Relaxed point defects in Ge4Se3S (Pm)

Each is one defect in a periodic cell, named by the atoms that it adds and removes. Nearby atoms may have rearranged, and its site needn't be the most stable one. Unless it was free, the lattice is the bulk crystal's, which may come from another functional.

One S vacancy (Ge24S5Se18, charge +2), relaxed in r2SCAN+rVV10:
47
Lattice="-9.0535 3.7514 0.0177 0 11.2543 0 4.5687 0 -10.8532" pbc="T T T"
Ge 4.116 4.011 -10.759
Ge 4.458 7.408 -10.817
S 1.637 1.838 -10.506
S -3.101 9.308 -10.468
S 1.825 9.41 -10.529
S -3.082 13.046 -10.535
S 1.857 5.47 -10.437
Se -0.717 11.231 -8.575
Se -0.688 3.718 -8.517
Se -0.561 7.482 -8.539
Se -5.129 3.796 -8.38
Se -5.147 7.406 -8.287
Se -5.157 11.246 -8.292
Ge -2.329 9.335 -8.176
Ge -2.41 13.124 -8.202
Ge 2.115 1.837 -8.126
Ge 2.216 9.404 -8.081
Ge 2.257 5.604 -7.98
Ge -1.94 5.646 -7.429
Ge 1.213 3.684 -5.468
Ge -3.405 3.773 -5.378
Ge -3.393 7.545 -5.375
Ge 1.267 7.603 -5.432
Ge -3.37 11.287 -5.397
Ge 1.2 11.289 -5.365
Se -0.431 5.664 -5.195
Se -0.525 1.888 -5.111
Se -0.476 9.417 -5.074
Se -5.052 5.673 -5.016
Se -5.058 9.409 -5.011
Se -5.052 13.163 -4.977
Se -2.758 3.815 -2.933
Se -7.362 7.542 -2.933
Se -2.754 7.555 -2.908
Se -7.342 11.291 -2.901
Se -2.776 11.313 -2.928
Se -7.344 3.818 -2.821
Ge -1.086 5.681 -2.678
Ge -1.05 1.936 -2.611
Ge -5.661 5.696 -2.552
Ge -1.089 9.466 -2.63
Ge -5.682 9.406 -2.539
Ge -5.682 13.182 -2.48
Ge -4.217 7.406 -0.161
Ge -4.406 3.694 -0.095
Ge -0.379 10.829 -0.076
Ge -4.43 11.207 -0.148

One S vacancy (Ge24S5Se18, charge -2), loosely relaxed in r2SCAN+rVV10:
47
Lattice="-9.0535 3.7514 0.0177 0 11.2543 0 4.5687 0 -10.8532" pbc="T T T"
Ge -3.957 7.299 -10.719
Ge -0.076 7.427 -10.707
Ge -4.539 11.166 -10.685
S 1.692 1.832 -10.58
Ge -4.389 3.809 -10.559
S 1.597 5.647 -10.526
S 1.556 9.32 -10.496
S -3.016 13.036 -10.408
S -2.856 9.441 -10.319
Ge -2.985 5.479 -8.961
Se -0.812 3.913 -8.724
Se -5.176 7.456 -8.461
Se -0.535 11.327 -8.359
Se -0.591 7.511 -8.278
Se -5.333 11.236 -8.283
Se -5.447 14.903 -8.274
Ge 2.083 1.899 -8.221
Ge 2.091 5.552 -8.203
Ge -2.298 13.23 -8.18
Ge 1.825 9.301 -8.118
Ge -2.198 9.397 -8.015
Ge -3.311 7.486 -5.502
Ge 1.116 7.529 -5.509
Ge -3.289 3.768 -5.424
Ge 1.207 3.753 -5.384
Ge -3.273 11.278 -5.365
Ge 1.214 11.264 -5.34
Se -5.013 5.623 -5.058
Se -0.507 5.609 -5.086
Se -4.963 9.396 -5.106
Se -0.447 1.9 -4.959
Se -0.499 9.426 -4.974
Se -4.969 13.151 -4.998
Se -2.779 7.523 -2.966
Se -7.277 11.285 -2.97
Se -2.709 3.793 -2.89
Se -7.23 7.561 -2.887
Se -7.265 3.797 -2.834
Se -2.754 11.282 -2.848
Ge -5.535 5.675 -2.572
Ge -1.031 5.688 -2.567
Ge -5.545 9.458 -2.628
Ge -5.609 13.153 -2.53
Ge -1.049 1.915 -2.396
Ge -1.105 9.403 -2.438
Ge -4.426 3.693 -0.176
Ge -4.493 11.215 0.005

One S vacancy (Ge24S5Se18, charge +1, atomic moments summing to 0.5 μB), loosely relaxed in r2SCAN+rVV10:
47
Lattice="-9.0535 3.7514 0.0177 0 11.2543 0 4.5687 0 -10.8532" pbc="T T T"
Ge 4.543 7.315 -10.836
S 1.623 1.873 -10.527
S 1.638 5.597 -10.496
S -2.902 9.335 -10.457
S 1.738 9.405 -10.525
S -3.052 13.031 -10.515
Se -0.715 3.744 -8.5
Se -5.161 7.5 -8.455
Se -0.676 11.28 -8.467
Se -5.122 3.798 -8.396
Se -0.567 7.551 -8.382
Se -5.191 11.224 -8.356
Ge 2.171 1.913 -8.186
Ge -2.411 13.143 -8.176
Ge 2.169 5.601 -8.138
Ge -2.323 9.381 -8.125
Ge 2.22 9.409 -8.118
Ge -1.972 5.673 -7.395
Ge 1.195 3.71 -5.501
Ge 1.206 7.563 -5.452
Ge -3.38 3.773 -5.362
Ge -3.355 11.275 -5.424
Ge 1.164 11.274 -5.401
Ge -3.382 7.526 -5.331
Se -0.533 1.898 -5.113
Se -0.484 5.644 -5.149
Se -5.045 9.412 -5.058
Se -0.51 9.404 -5.051
Se -5.048 5.651 -5.016
Se -5.042 13.165 -5.025
Se -7.359 7.569 -2.963
Se -7.361 3.81 -2.866
Se -2.782 3.795 -2.893
Se -2.777 7.518 -2.856
Se -7.346 11.277 -2.935
Se -2.783 11.299 -2.937
Ge -1.069 1.916 -2.616
Ge -5.692 5.698 -2.551
Ge -5.641 9.424 -2.569
Ge -1.122 9.436 -2.589
Ge -1.097 5.621 -2.488
Ge -5.683 13.174 -2.534
Ge -4.482 3.738 -0.085
Ge -0.281 10.893 -0.052
Ge -4.466 11.221 -0.054
Ge -8.913 7.41 -0.009
Ge -4.444 7.432 -0.029

One S vacancy (Ge24S5Se18, charge -1, atomic moments summing to 0.5 μB), relaxed in r2SCAN+rVV10:
47
Lattice="-9.0535 3.7514 0.0177 0 11.2543 0 4.5687 0 -10.8532" pbc="T T T"
Ge -3.988 7.413 -10.813
Ge 0.068 11.213 -10.841
Ge -0.033 7.443 -10.699
Ge 4.48 7.42 -10.724
S 1.679 1.831 -10.55
Ge -4.462 3.732 -10.609
S 1.626 5.632 -10.517
S 1.566 9.322 -10.484
S -2.85 9.469 -10.356
S -3.052 13.038 -10.406
Ge -2.944 5.446 -9.404
Se -0.879 3.957 -8.754
Se -5.102 7.412 -8.459
Se -0.572 11.352 -8.366
Se -0.622 7.489 -8.268
Se -5.313 11.225 -8.285
Se -5.421 14.894 -8.261
Ge 2.122 1.906 -8.203
Ge 2.153 5.51 -8.197
Ge -2.329 13.227 -8.165
Ge 1.844 9.282 -8.107
Ge -2.194 9.396 -8.028
Ge -3.325 3.761 -5.407
Ge 1.206 3.761 -5.365
Ge -3.301 7.505 -5.412
Ge 1.149 7.52 -5.417
Ge -3.3 11.283 -5.379
Ge 1.215 11.268 -5.314
Se -4.977 9.4 -5.066
Se -0.454 1.899 -4.96
Se -5.006 5.64 -5.029
Se -0.498 5.622 -5.041
Se -0.484 9.418 -4.957
Se -4.999 13.147 -4.998
Se -2.732 3.786 -2.896
Se -2.762 7.523 -2.9
Se -7.217 7.554 -2.868
Se -7.268 11.276 -2.91
Se -2.758 11.292 -2.865
Se -7.268 3.807 -2.812
Ge -5.531 9.449 -2.575
Ge -5.535 5.671 -2.535
Ge -1.044 5.666 -2.534
Ge -1.1 9.421 -2.455
Ge -5.604 13.165 -2.513
Ge -1.066 1.916 -2.435
Ge -4.4 3.694 -0.209

One Se vacancy (Ge24S6Se17, charge +2), loosely relaxed in r2SCAN+rVV10:
47
Lattice="-9.0535 3.7514 0.0177 0 11.2543 0 4.5687 0 -10.8532" pbc="T T T"
Ge -4.41 11.197 -10.808
S 1.57 5.589 -10.613
S 1.635 1.837 -10.475
S -2.886 5.586 -10.512
S 1.616 9.354 -10.476
S -2.882 9.342 -10.428
S -2.871 13.09 -10.448
Se -5.184 3.734 -8.389
Se -0.606 3.755 -8.434
Se -5.164 7.504 -8.418
Se -0.614 7.458 -8.395
Se -5.184 11.224 -8.396
Se -0.618 11.236 -8.397
Ge 2.19 1.891 -8.164
Ge -2.32 5.614 -8.179
Ge 2.184 5.616 -8.213
Ge 2.17 9.366 -8.156
Ge -2.305 9.356 -8.083
Ge -2.282 13.135 -8.108
Ge -3.602 3.799 -5.61
Ge 1.594 3.478 -5.524
Ge -3.315 11.243 -5.46
Ge 1.161 11.244 -5.469
Ge 1.58 7.731 -5.384
Ge -3.309 7.444 -5.308
Se -0.392 1.977 -5.176
Se -0.399 9.282 -5.115
Se -5.182 13.047 -5.106
Se -5.203 5.726 -4.952
Se -4.931 9.362 -5.008
Se -2.848 3.798 -3.052
Se -7.389 7.631 -2.964
Se -2.684 11.326 -3.006
Se -7.41 3.767 -2.911
Se -7.356 11.212 -2.861
Se -2.807 7.593 -2.823
Ge -1.063 2.005 -2.7
Ge -1.017 9.431 -2.616
Ge -5.588 9.39 -2.508
Ge -5.693 13.188 -2.512
Ge -5.82 5.68 -2.392
Ge -1.528 5.633 -1.836
Ge -4.546 3.604 -0.039
Ge -8.995 7.462 0.009
Ge -4.567 7.547 -0.01
Ge -4.49 11.205 0.007
Ge -9.004 14.92 -0.022

One Se vacancy (Ge24S6Se17, charge -2), loosely relaxed in r2SCAN+rVV10:
47
Lattice="-9.0535 3.7514 0.0177 0 11.2543 0 4.5687 0 -10.8532" pbc="T T T"
Ge -4.482 3.772 -10.784
Ge -0.13 3.83 -10.768
Ge 4.403 7.409 -10.776
Ge 0.008 7.585 -10.803
S 1.56 5.677 -10.595
Ge -4.268 7.349 -10.636
S 1.614 9.488 -10.583
S 1.574 2.011 -10.524
S -2.945 9.405 -10.366
S -3.132 13.061 -10.431
S -2.747 5.367 -10.194
Ge -1.227 4.345 -8.509
Se -5.3 3.796 -8.368
Se -0.568 7.632 -8.381
Se -5.424 11.264 -8.354
Se -0.638 11.482 -8.437
Ge 1.958 5.592 -8.27
Se -5.208 7.556 -8.342
Ge 2.106 1.96 -8.214
Ge 1.886 9.42 -8.21
Ge -2.442 13.344 -8.182
Ge -2.186 9.5 -8.088
Ge -3.383 3.731 -5.534
Ge -3.364 7.484 -5.467
Ge -3.401 11.289 -5.545
Ge 1.245 11.272 -5.359
Ge 1.22 3.775 -5.327
Ge 1.194 7.478 -5.338
Se -5.046 9.376 -5.075
Se -5.094 13.138 -5.086
Se -0.457 1.892 -5.048
Se -5.035 5.632 -5.037
Se -0.511 5.627 -5.011
Se -0.451 9.403 -5.038
Se -2.827 3.762 -3.01
Se -2.772 7.531 -2.967
Se -2.796 11.285 -2.996
Se -7.293 11.289 -2.858
Se -7.274 3.796 -2.846
Se -7.289 7.512 -2.823
Ge -1.145 1.918 -2.575
Ge -5.599 9.409 -2.562
Ge -1.122 9.431 -2.572
Ge -5.547 5.622 -2.455
Ge -1.133 5.619 -2.538
Ge -5.56 13.19 -2.535
Ge -4.511 11.374 -0.018

One Se vacancy (Ge24S6Se17, charge +1, atomic moments summing to 0.5 μB), relaxed in r2SCAN+rVV10:
47
Lattice="-9.0535 3.7514 0.0177 0 11.2543 0 4.5687 0 -10.8532" pbc="T T T"
Ge -4.385 11.209 -10.818
S 1.59 5.596 -10.631
S 1.624 1.827 -10.483
S -2.891 5.588 -10.503
S 1.619 9.355 -10.478
S -2.866 13.113 -10.487
S -2.878 9.339 -10.444
Se -5.189 3.742 -8.404
Se -0.603 3.757 -8.441
Se -5.156 7.49 -8.422
Se -0.599 7.469 -8.424
Se -5.17 11.235 -8.408
Se -0.637 11.239 -8.411
Ge -2.31 5.62 -8.167
Ge 2.225 5.618 -8.241
Ge 2.172 1.882 -8.141
Ge -2.31 9.359 -8.094
Ge 2.167 9.371 -8.125
Ge -2.306 13.143 -8.134
Ge 1.148 11.215 -5.458
Ge -3.397 3.823 -5.399
Ge 1.239 3.862 -5.418
Ge -3.307 11.285 -5.437
Ge 1.165 7.236 -5.313
Ge -3.307 7.449 -5.323
Se -5.047 13.143 -5.152
Se -0.447 1.988 -5.126
Se -5.127 5.7 -5.068
Se -0.445 9.243 -5.085
Se -4.938 9.38 -5.04
Se -7.355 3.773 -2.959
Se -2.694 11.309 -2.977
Se -2.826 3.777 -2.886
Se -7.357 7.636 -2.932
Se -7.296 11.248 -2.859
Se -2.784 7.555 -2.825
Ge -1.05 1.968 -2.642
Ge -5.717 5.687 -2.598
Ge -1.038 9.408 -2.608
Ge -5.632 13.185 -2.632
Ge -5.576 9.416 -2.544
Ge -1.457 5.663 -1.77
Ge -4.551 3.583 -0.068
Ge -8.98 7.441 0.008
Ge -4.56 7.555 -0.05
Ge -4.492 11.191 -0.015
Ge -9.029 14.939 -0.009

One Se vacancy (Ge24S6Se17, charge -1, atomic moments summing to 0.6 μB), loosely relaxed in r2SCAN+rVV10:
47
Lattice="-9.0535 3.7514 0.0177 0 11.2543 0 4.5687 0 -10.8532" pbc="T T T"
Ge 0.011 7.554 -10.808
Ge 4.501 11.221 -10.822
Ge 0.001 11.377 -10.838
Ge 4.468 7.406 -10.744
S 1.659 5.682 -10.622
Ge -4.334 7.397 -10.637
S 1.558 9.47 -10.552
S 1.574 2.008 -10.499
S -3.096 13.089 -10.41
S -2.84 5.38 -10.326
S -2.923 9.383 -10.317
Ge -1.253 4.348 -8.836
Se -5.308 3.796 -8.358
Se -0.574 7.517 -8.369
Se -0.673 11.475 -8.4
Ge 1.983 5.576 -8.269
Se -5.192 7.524 -8.31
Se -5.407 11.241 -8.309
Ge 2.087 1.95 -8.163
Ge 1.911 9.403 -8.194
Ge -2.5 13.397 -8.131
Ge -2.192 9.437 -8.015
Ge -3.389 3.766 -5.494
Ge -3.402 11.275 -5.496
Ge -3.365 7.493 -5.412
Ge 1.184 7.496 -5.367
Ge 1.239 11.265 -5.365
Ge 1.245 3.78 -5.307
Se -0.441 1.9 -5.059
Se -5.066 13.164 -5.062
Se -5.055 5.639 -4.99
Se -0.497 5.635 -5.033
Se -5.046 9.377 -5.039
Se -0.474 9.401 -5.041
Se -2.769 3.765 -3.005
Se -2.786 11.295 -2.989
Se -7.296 3.787 -2.853
Se -2.786 7.54 -2.93
Se -7.311 11.297 -2.864
Se -7.303 7.542 -2.805
Ge -1.099 1.906 -2.595
Ge -1.102 5.65 -2.564
Ge -1.122 9.435 -2.566
Ge -5.603 5.646 -2.462
Ge -5.604 9.438 -2.541
Ge -5.586 13.178 -2.549
Ge -4.515 3.882 -0.136

One Ge vacancy (Ge23S6Se18, charge -2), loosely relaxed in r2SCAN+rVV10:
47
Lattice="-9.0535 3.7514 0.0177 0 11.2543 0 4.5687 0 -10.8532" pbc="T T T"
Ge 4.5 3.676 -10.798
Ge 4.488 7.449 -10.775
Ge 4.491 11.178 -10.777
S 1.746 1.786 -10.573
S 1.725 5.639 -10.57
S 1.657 9.347 -10.475
S -3.022 5.595 -10.412
S -3.004 9.344 -10.429
S -3.002 13.081 -10.398
Se -0.639 3.741 -8.666
Se -0.654 7.484 -8.506
Se -0.646 11.241 -8.462
Se -5.221 3.744 -8.299
Se -5.255 7.494 -8.335
Se -5.262 11.215 -8.302
Ge 2.093 1.873 -8.17
Ge 2.041 5.591 -8.175
Ge -2.282 5.565 -8.119
Ge -2.331 9.37 -8.129
Ge 2.129 9.38 -8.098
Ge -2.279 13.189 -8.11
Ge 1.224 11.296 -5.356
Ge -3.488 11.351 -5.379
Ge 1.259 3.75 -5.325
Ge -3.474 7.446 -5.334
Ge 1.292 7.517 -5.296
Se -0.461 5.641 -5.054
Se -0.435 9.392 -5.057
Se -5.048 13.213 -5.068
Se -0.465 1.905 -5.008
Se -5.045 5.609 -5.007
Se -5.076 9.402 -4.947
Se -7.278 3.77 -2.863
Se -2.715 3.764 -2.917
Se -2.75 7.528 -2.881
Se -2.767 11.315 -2.917
Se -7.346 7.539 -2.799
Se -7.341 11.3 -2.762
Ge -5.586 13.144 -2.667
Ge -1.055 5.621 -2.557
Ge -5.601 5.682 -2.624
Ge -1.077 9.433 -2.605
Ge -1.065 1.943 -2.524
Ge -5.667 9.424 -2.486
Ge -4.222 3.68 -0.543
Ge -4.426 7.438 -0.12
Ge -4.422 11.201 -0.078

One interstitial S atom (Ge24S7Se18, charge -2), relaxed in r2SCAN+rVV10:
49
Lattice="-9.0535 3.7514 0.0177 0 11.2543 0 4.5687 0 -10.8532" pbc="T T T"
Ge 0.054 11.152 -10.81
Ge 0.056 3.672 -10.746
Ge 4.475 3.673 -10.706
Ge -4.475 11.175 -10.745
Ge 4.472 11.231 -10.677
S 1.552 1.782 -10.388
S -2.985 5.587 -10.361
S -2.964 13.133 -10.404
S -3.052 9.291 -10.281
S 1.819 9.645 -10.3
S 1.766 5.264 -10.226
Se -0.744 11.229 -8.376
Se -0.709 3.68 -8.323
Se -0.622 7.477 -8.307
Se -5.241 11.238 -8.307
Se -5.198 7.369 -8.19
Se -5.141 3.777 -8.146
Ge -2.439 13.108 -8.069
Ge 2.084 1.806 -8.007
Ge -2.324 5.656 -8.012
Ge -2.337 9.284 -7.952
Ge 2.204 9.425 -7.961
Ge 2.202 5.533 -7.906
Ge 0.838 7.561 -5.907
Ge -3.58 7.468 -5.699
Ge 1.134 3.731 -5.406
Se -0.675 9.526 -5.273
Ge -3.449 11.3 -5.322
Ge 1.162 11.297 -5.345
Ge -3.468 3.791 -5.207
Se -0.62 5.551 -5.224
Se -0.561 1.898 -5.064
Se -5.119 9.405 -5.108
Se -5.164 13.157 -4.911
Se -5.121 5.663 -4.807
Se -2.653 7.571 -3.296
Se -7.592 11.285 -3.153
Se -7.485 7.601 -2.909
Se -2.76 11.257 -2.882
Se -7.634 3.708 -2.843
Se -2.786 3.822 -2.79
Ge -0.859 9.424 -2.778
Ge -0.993 5.743 -2.741
Ge -1.132 1.913 -2.559
Ge -5.773 9.475 -2.551
Ge -5.992 13.094 -2.498
Ge -5.79 5.807 -2.143
S -5.149 7.633 -0.737
Ge -2.918 7.465 -0.633

One interstitial Se atom (Ge24S6Se19, charge -2), loosely relaxed in r2SCAN+rVV10:
49
Lattice="-9.0535 3.7514 0.0177 0 11.2543 0 4.5687 0 -10.8532" pbc="T T T"
S 1.415 12.519 -10.798
Ge -4.484 11.228 -10.676
Ge -4.386 14.901 -10.723
Ge -0.195 7.708 -10.634
Ge -0.22 10.903 -10.63
S -2.888 5.595 -10.496
S 1.422 6.1 -10.549
S -3.044 9.329 -10.383
S 1.532 9.325 -10.287
S -2.797 13.047 -10.348
Se 2.866 3.648 -9.809
Se -0.392 3.707 -8.624
Ge 1.686 1.7 -8.508
Ge 1.964 5.565 -8.35
Se -5.209 3.782 -8.34
Se -5.19 11.201 -8.265
Se -0.744 7.524 -8.19
Ge -2.484 5.635 -8.139
Se -0.559 11.241 -8.138
Ge -2.091 13.213 -8.074
Ge -2.702 9.189 -8.001
Ge 2.208 9.381 -7.999
Se -4.318 7.317 -7.654
Ge -3.344 11.297 -5.645
Ge -3.293 3.79 -5.508
Ge 1.344 3.823 -5.276
Ge 1.33 7.53 -5.251
Ge -3.24 7.558 -5.27
Ge 1.298 11.286 -5.32
Se -4.961 9.441 -5.062
Se -4.991 13.204 -5.071
Se -0.35 1.96 -4.927
Se -4.906 5.66 -4.914
Se -0.362 5.67 -4.864
Se -0.345 9.406 -4.918
Se -2.728 11.295 -3.09
Se -2.685 3.81 -2.935
Se -7.164 3.842 -2.826
Se -6.972 7.583 -2.819
Se -7.155 11.311 -2.766
Se -2.708 7.584 -2.594
Ge -1.089 1.901 -2.515
Ge -5.285 9.549 -2.514
Ge -1.071 9.473 -2.453
Ge -5.474 13.229 -2.548
Ge -5.367 5.624 -2.439
Ge -1.053 5.704 -2.398
Ge -8.767 7.443 -0.649
Ge -3.988 3.695 -0.179

One interstitial Ge atom (Ge25S6Se18, charge +4), relaxed in r2SCAN+rVV10:
49
Lattice="-9.0535 3.7514 0.0177 0 11.2543 0 4.5687 0 -10.8532" pbc="T T T"
Ge 0.024 11.294 -10.808
Ge 0.005 7.39 -10.743
S -2.714 9.395 -10.58
S -2.671 5.531 -10.534
S 1.676 5.578 -10.482
S 1.549 9.349 -10.494
S 1.688 1.874 -10.387
S -2.822 13.131 -10.438
Se -5.079 11.247 -8.462
Se -5.126 3.744 -8.394
Se -0.71 3.716 -8.366
Se -5.078 7.509 -8.364
Se -0.611 7.505 -8.26
Se -0.634 11.233 -8.346
Ge -2.351 5.691 -8.177
Ge -2.334 9.4 -8.213
Ge 2.28 9.362 -8.151
Ge 2.254 1.852 -8.108
Ge 2.244 5.728 -8.142
Ge -2.411 13.043 -8.062
Ge 0.813 3.58 -6.293
Ge -4.215 7.519 -6.061
Ge 1.187 11.295 -5.493
Ge -3.291 3.778 -5.416
Ge -3.214 11.23 -5.301
Se -0.59 1.819 -5.162
Ge 1.41 7.506 -5.194
Se -5.23 5.534 -5.135
Ge -1.876 7.557 -5.075
Se -4.897 13.119 -5.091
Se -5.163 9.485 -5.019
Se -0.358 5.676 -4.765
Se -0.324 9.346 -4.495
Se -7.286 3.726 -2.996
Se -2.824 3.788 -2.874
Se -7.331 7.561 -2.86
Se -2.89 7.517 -2.834
Se -7.087 11.282 -2.735
Se -2.849 11.374 -2.729
Ge -1.097 1.952 -2.575
Ge -5.652 5.692 -2.581
Ge -5.442 13.213 -2.573
Ge -5.557 9.298 -2.411
Ge -1.3 5.65 -2.083
Ge -1.47 9.493 -1.703
Ge -8.571 7.412 -0.567
Ge -8.857 11.217 -0.062
Ge -8.886 3.718 0.008
Ge -4.421 3.656 -0.032

One interstitial Ge atom (Ge25S6Se18, charge +2), loosely relaxed in r2SCAN+rVV10:
49
Lattice="-9.0535 3.7514 0.0177 0 11.2543 0 4.5687 0 -10.8532" pbc="T T T"
Ge 4.4 3.576 -10.729
Ge 4.442 7.493 -10.711
S 1.898 9.355 -10.709
Ge -4.484 14.932 -10.742
S 1.754 1.891 -10.64
S 1.771 5.524 -10.57
S -2.957 5.611 -10.416
S -2.956 13.062 -10.409
Ge -1.19 9.38 -10.276
S -3.438 9.291 -9.845
Se -0.616 3.723 -8.502
Se -0.676 7.579 -8.415
Se -0.724 11.157 -8.409
Se -5.24 3.721 -8.32
Se -5.334 11.274 -8.275
Ge 1.986 1.742 -8.199
Ge 2.028 5.612 -8.164
Se -5.38 7.367 -8.246
Ge 2.063 9.403 -8.236
Ge -2.314 5.634 -8.135
Ge -2.345 13.13 -8.125
Ge -1.973 9.368 -7.107
Ge -3.497 7.464 -5.49
Ge -3.367 3.775 -5.413
Ge 1.195 3.783 -5.363
Ge 1.252 7.467 -5.41
Ge -3.479 11.321 -5.448
Ge 1.318 11.366 -5.366
Se -5.088 9.406 -5.151
Se -0.496 5.664 -5.061
Se -0.463 1.903 -5.049
Se -5.095 5.619 -4.986
Se -0.365 9.429 -5.024
Se -5.079 13.183 -4.965
Se -2.756 3.808 -2.936
Se -2.692 7.552 -2.944
Se -7.314 11.277 -2.873
Se -2.657 11.31 -2.947
Se -7.303 3.797 -2.791
Se -7.297 7.57 -2.818
Ge -5.598 9.425 -2.673
Ge -1.002 2.014 -2.567
Ge -1.007 5.623 -2.571
Ge -5.632 5.673 -2.482
Ge -1.021 9.426 -2.476
Ge -5.642 13.167 -2.48
Ge -4.048 11.284 -0.695
Ge -4.029 7.403 -0.614
Ge -4.431 3.703 -0.105

One interstitial Ge atom (Ge25S6Se18, charge +3, atomic moments summing to 0.7 μB), relaxed in r2SCAN+rVV10:
49
Lattice="-9.0535 3.7514 0.0177 0 11.2543 0 4.5687 0 -10.8532" pbc="T T T"
Ge 0.031 3.631 -10.827
Ge -0.027 7.44 -10.762
Ge -0.036 11.225 -10.772
S -2.739 9.376 -10.553
S -2.678 5.545 -10.517
S 1.587 5.59 -10.53
S 1.561 9.342 -10.505
S 1.579 1.828 -10.432
S -2.801 13.126 -10.417
Se -5.282 7.493 -8.559
Se -5.104 11.234 -8.507
Se -5.161 3.753 -8.45
Se -0.714 3.732 -8.278
Se -0.676 11.197 -8.29
Ge -2.39 5.683 -8.158
Ge 2.19 5.717 -8.207
Se -0.655 7.51 -8.233
Ge -2.399 9.374 -8.18
Ge 2.26 9.357 -8.172
Ge 2.152 1.83 -8.15
Ge -2.423 13.049 -8.022
Ge -4.141 7.502 -6.271
Ge 0.826 3.66 -6.121
Ge -3.354 3.822 -5.452
Ge 1.322 11.328 -5.361
Ge -3.247 11.19 -5.301
Se -5.26 5.562 -5.181
Ge -1.735 7.595 -5.18
Se -0.547 1.812 -5.111
Ge 1.503 7.495 -5.134
Se -5.156 9.461 -5.057
Se -4.905 13.122 -5.078
Se -0.251 5.641 -4.66
Se -0.209 9.406 -4.449
Se -2.834 3.806 -2.905
Se -2.807 7.514 -2.868
Se -7.204 3.791 -2.85
Se -7.287 7.541 -2.846
Se -2.844 11.357 -2.754
Se -7.044 11.273 -2.678
Ge -1.118 1.965 -2.587
Ge -5.565 5.72 -2.597
Ge -5.503 9.276 -2.456
Ge -5.395 13.232 -2.545
Ge -1.336 5.649 -1.999
Ge -1.401 9.468 -1.829
Ge -8.584 7.412 -0.568
Ge -8.847 11.221 -0.09
Ge -8.871 3.713 -0.021

S in place of one Ge atom (Ge23S7Se18, charge +2), relaxed in r2SCAN+rVV10:
48
Lattice="-9.0535 3.7514 0.0177 0 11.2543 0 4.5687 0 -10.8532" pbc="T T T"
Ge 4.536 3.725 -10.844
Ge 4.489 7.392 -10.822
Ge 4.462 11.225 -10.805
S 1.667 1.841 -10.452
S -2.967 5.618 -10.536
S 1.697 5.585 -10.473
S -2.933 9.349 -10.503
S 1.707 9.344 -10.481
S -3.026 13.085 -10.534
Se -0.697 3.723 -8.502
Se -0.706 7.49 -8.461
Se -0.66 11.25 -8.5
Se -5.128 3.744 -8.293
Se -5.161 7.464 -8.344
Se -5.17 11.237 -8.334
Ge -2.419 5.59 -8.205
Ge -2.389 9.425 -8.177
Ge -2.368 13.1 -8.206
Ge 2.184 1.858 -8.087
Ge 2.214 5.597 -8.116
Ge 2.217 9.392 -8.134
Ge 0.882 7.519 -6.069
Ge 1.208 3.753 -5.53
Se -0.594 5.561 -5.351
Ge -3.213 7.457 -5.378
Ge 1.223 11.245 -5.407
Se -0.582 9.478 -5.256
Ge -3.437 11.35 -5.268
Se -0.463 1.905 -5.144
Se -4.911 9.3 -5.086
S -3.518 3.824 -4.797
Se -4.918 5.561 -4.772
Se -5.401 12.842 -4.52
Se -7.142 11.337 -3.36
Se -7.269 7.574 -2.998
Ge -0.765 5.851 -2.864
Se -2.644 7.541 -2.928
Se -7.477 3.835 -2.785
Se -2.574 3.912 -2.788
Se -2.647 11.301 -2.846
Ge -0.904 1.876 -2.658
Ge -5.563 9.42 -2.651
Ge -0.943 9.421 -2.72
Ge -5.803 5.662 -2.24
Ge -5.949 13.228 -1.915
Ge -4.422 11.192 -0.055
Ge -4.407 3.68 0.001
Ge -4.363 7.444 -0.025

S in place of one Ge atom (Ge23S7Se18, charge +1, atomic moments summing to 0.7 μB), loosely relaxed in r2SCAN+rVV10:
48
Lattice="-9.0535 3.7514 0.0177 0 11.2543 0 4.5687 0 -10.8532" pbc="T T T"
Ge 0.101 3.681 -10.843
Ge 4.528 11.216 -10.841
S -2.951 13.081 -10.571
S 1.66 1.84 -10.508
S -2.947 5.582 -10.483
S 1.639 5.582 -10.482
S -2.951 9.323 -10.479
S 1.651 9.317 -10.499
Se -0.683 7.475 -8.462
Se -0.652 11.228 -8.49
Se -5.167 3.72 -8.367
Se -0.666 3.711 -8.45
Se -5.185 7.476 -8.386
Se -5.182 11.238 -8.384
Ge 2.173 1.842 -8.159
Ge -2.378 5.594 -8.156
Ge -2.358 9.369 -8.162
Ge -2.346 13.093 -8.222
Ge 2.182 5.614 -8.135
Ge 2.175 9.364 -8.15
Ge 1.13 7.516 -5.572
Ge -3.463 7.527 -5.466
Ge 1.245 11.186 -5.419
Ge 1.367 3.717 -5.254
Ge -3.284 11.33 -5.338
Se -0.494 5.595 -5.24
Se -0.338 1.897 -5.107
Se -5.405 5.92 -5.147
Se -0.533 9.387 -5.146
Se -4.997 9.516 -5.056
S -3.438 3.538 -4.905
Se -4.965 13.167 -4.735
Se -2.786 7.517 -2.994
Se -7.337 11.3 -2.992
Se -2.621 3.728 -2.851
Se -7.38 3.841 -2.86
Se -2.634 11.295 -2.879
Ge -0.969 5.769 -2.767
Se -7.351 7.659 -2.77
Ge -0.852 1.821 -2.598
Ge -5.681 5.755 -2.639
Ge -1.047 9.35 -2.646
Ge -5.601 9.52 -2.556
Ge -5.87 13.23 -2.083
Ge -4.43 11.177 -0.058
Ge -0.019 3.672 -0.001
Ge -4.469 7.425 -0.041
Ge -0.038 7.397 -0.017
